Relaxed structures: Ge0.9375Sn0.0625/GaAs0.375Sb0.625 on In0.325Ga0.675As(110)

Each layer is strained to the substrate's lattice, and an alloy is one quasirandom cell.

Bulk Ge0.9375Sn0.0625, strained in its (110) plane (30 Ge and 2 Sn atoms), relaxed in r2SCAN+rVV10:
32
Lattice="8.1911 0 0 0 11.584 0 0 0 8.031" pbc="T T T"
Ge 4.095 0.015 1.024
Ge 2.061 4.329 1.019
Ge 6.127 4.325 1.018
Ge 4.076 5.766 1.005
Ge 2.066 10.166 1.018
Ge 6.126 10.153 1.026
Ge 0.001 11.575 1.005
Ge 0.014 5.685 1.081
Ge 6.147 8.598 2.931
Ge 0.018 1.476 2.998
Ge 4.079 1.48 2.998
Ge 2.064 2.891 2.995
Ge 6.127 2.868 3.011
Ge 0.017 7.208 2.992
Ge 4.083 7.223 2.995
Ge 2.051 8.681 3.008
Ge 8.19 5.709 4.936
Ge 0.088 0.069 5.02
Ge 4.014 0.093 5.005
Ge 2.061 4.328 5.003
Ge 6.129 4.327 5.003
Ge 4.094 5.787 5.018
Ge 2.069 10.177 5.002
Sn 6.131 10.167 5.005
Ge 0.019 1.476 7.042
Ge 4.079 1.478 7.044
Ge 2.048 2.912 7.043
Ge 6.144 2.889 7.026
Sn 0.013 7.233 7.039
Ge 4.074 7.232 7.043
Ge 2.132 8.764 7.025
Ge 6.049 8.68 7.117

Bulk GaAs0.375Sb0.625, strained in its (110) plane (GaAs0.375Sb0.625), relaxed in r2SCAN+rVV10:
{"group": "Pm", "cell": {"a": 8.533, "b": 8.191, "c": 11.584, "beta": 90.0}, "sites": [["As", "1a", 0.3773, 0, 0.6318], ["As", "1a", 0.3802, 0, 0.1207], ["As", "1a", 0.8716, 0, 0.632], ["As", "1b", 0.3793, 0.5, 0.631], ["As", "2c", 0.6201, 0.2467, 0.8708], ["Ga", "1a", 0.1248, 0, 0.7366], ["Ga", "1a", 0.14, 0, 0.2389], ["Ga", "1a", 0.6121, 0, 0.2432], ["Ga", "1a", 0.6235, 0, 0.7488], ["Ga", "1b", 0.125, 0.5, 0.2481], ["Ga", "1b", 0.1392, 0.5, 0.7445], ["Ga", "1b", 0.6137, 0.5, 0.7554], ["Ga", "1b", 0.6254, 0.5, 0.2537], ["Ga", "2c", 0.3766, 0.2492, 0.5143], ["Ga", "2c", 0.3866, 0.2379, 0.9956], ["Ga", "2c", 0.8611, 0.2493, 0.9869], ["Ga", "2c", 0.874, 0.2358, 0.5054], ["Sb", "1a", 0.8719, 0, 0.1226], ["Sb", "1b", 0.3795, 0.5, 0.1227], ["Sb", "1b", 0.8706, 0.5, 0.1219], ["Sb", "1b", 0.8736, 0.5, 0.6305], ["Sb", "2c", 0.1275, 0.2463, 0.8737], ["Sb", "2c", 0.1291, 0.2456, 0.3804], ["Sb", "2c", 0.6213, 0.2451, 0.3817]]}

A superlattice of the two layers (12 As, 32 Ga, 60 Ge, 20 Sb and 4 Sn atoms), relaxed in r2SCAN:
128
Lattice="8.1911 0 0 0 11.584 0 0 0 33.127" pbc="T T T"
Ge 2.046 4.388 0.963
Ge 6.146 4.389 0.98
Ge 2.045 10.142 0.981
Ge 6.149 10.136 0.977
Ge 0.016 5.772 1.074
Ge 4.081 5.763 1.114
Ge 0.002 11.539 1.115
Ge 4.095 11.526 1.098
Ge 6.146 8.646 2.923
Ge 0.018 1.538 3.015
Ge 4.079 1.54 2.974
Ge 6.136 2.929 2.975
Ge 2.056 2.952 2.952
Ge 0.018 7.281 2.987
Ge 4.082 7.287 3.029
Ge 2.051 8.729 3.008
Ge 8.19 5.745 4.906
Ge 0.09 0.123 5.03
Ge 4.013 0.161 4.995
Ge 2.064 4.369 4.986
Ge 6.126 4.368 4.984
Ge 4.095 5.83 5.025
Ge 2.073 10.237 4.991
Sn 6.128 10.227 4.992
Ge 0.018 1.532 7.048
Ge 4.078 1.535 7.041
Ge 6.144 2.941 7.015
Ge 2.048 2.966 7.042
Sn 0.013 7.281 7.011
Ge 4.073 7.28 7.042
Ge 2.133 8.816 7.011
Ge 6.047 8.733 7.107
Ge 0.001 0.047 9.038
Ge 6.129 4.377 9.036
Ge 4.076 5.816 9.031
Ge 2.064 10.222 9.035
Ge 4.093 0.07 9.051
Ge 2.06 4.376 9.06
Ge 0.014 5.741 9.097
Ge 6.125 10.212 9.05
Ge 0.012 1.518 11.041
Ge 4.082 1.524 11.038
Ge 2.061 2.934 11.048
Ge 6.127 2.92 11.029
Ge 0.013 7.274 11.003
Ge 4.084 7.287 11.005
Ge 2.05 8.735 11.019
Ge 6.145 8.665 10.962
Ge 8.186 5.787 12.95
Ge 2.056 4.419 13.034
Ge 6.127 4.411 12.994
Ge 4.091 5.857 13.017
Ge 2.069 10.234 13.008
Ge 0.093 0.114 13.072
Ge 4.011 0.14 13.056
Sn 6.132 10.208 13.064
Ge 6.144 2.871 14.924
Ge 2.049 2.956 15.048
Ge 2.127 8.757 14.971
Ge 0.028 1.535 15.081
Ge 4.07 1.536 15.086
Sn 0.037 7.21 15.12
Ge 4.04 7.22 15.078
Ge 6.044 8.624 15.119
Ga 3.972 5.739 17.022
Ga 0.001 0.198 17.13
Ga 4.093 0.23 17.162
As 2.078 4.196 17.2
Sb 6.124 4.237 17.179
Ga 0.131 5.644 17.154
Sb 2.065 10.198 17.193
Sb 6.124 10.191 17.216
As 0.026 1.428 19.284
As 4.072 1.427 19.321
Ga 2.057 2.835 19.313
Sb 0.041 7.099 19.303
Sb 4.054 7.097 19.253
Ga 6.142 8.592 19.266
Ga 6.138 2.765 19.387
Ga 2.05 8.717 19.371
Ga 0.098 11.576 21.286
Ga 3.999 11.564 21.304
As 2.046 4.225 21.385
As 6.144 4.232 21.37
Ga 0.006 5.588 21.408
Ga 4.089 5.586 21.372
As 2.046 10.124 21.361
Sb 6.147 10.097 21.37
Ga 6.142 2.909 23.417
Ga 2.047 8.762 23.416
Sb 0.03 1.408 23.499
Sb 4.066 1.406 23.507
Ga 2.049 2.996 23.527
Sb 0.037 7.124 23.522
Sb 4.059 7.123 23.498
Ga 6.144 8.652 23.539
As 2.049 4.209 25.682
Sb 6.143 4.227 25.688
Ga 0.119 5.672 25.69
Ga 3.978 5.676 25.679
Sb 2.048 10.106 25.703
Sb 6.143 10.113 25.703
Ga 0.006 0.096 25.774
Ga 4.09 0.095 25.778
As 0.03 1.446 27.827
As 4.066 1.446 27.827
Ga 2.049 2.859 27.789
Sb 0.045 7.1 27.848
Sb 4.05 7.099 27.849
Ga 6.143 8.577 27.786
Ga 6.142 2.774 27.902
Ga 2.048 8.718 27.93
Ga 0.091 0.001 29.818
Ga 4.003 0 29.814
As 2.049 4.187 29.897
As 6.142 4.188 29.931
Ga 0.003 5.551 29.931
Ga 4.093 5.556 29.946
As 2.048 10.138 29.913
Sb 6.142 10.111 29.865
Sb 0.011 1.422 32.039
Sb 4.086 1.419 32.032
Sb 0.014 7.186 31.991
Sb 4.081 7.185 32.023
Ga 2.047 8.836 32.028
Ga 2.05 3.018 32.073
Ga 6.143 3.005 32.085
Ga 6.145 8.763 32.099
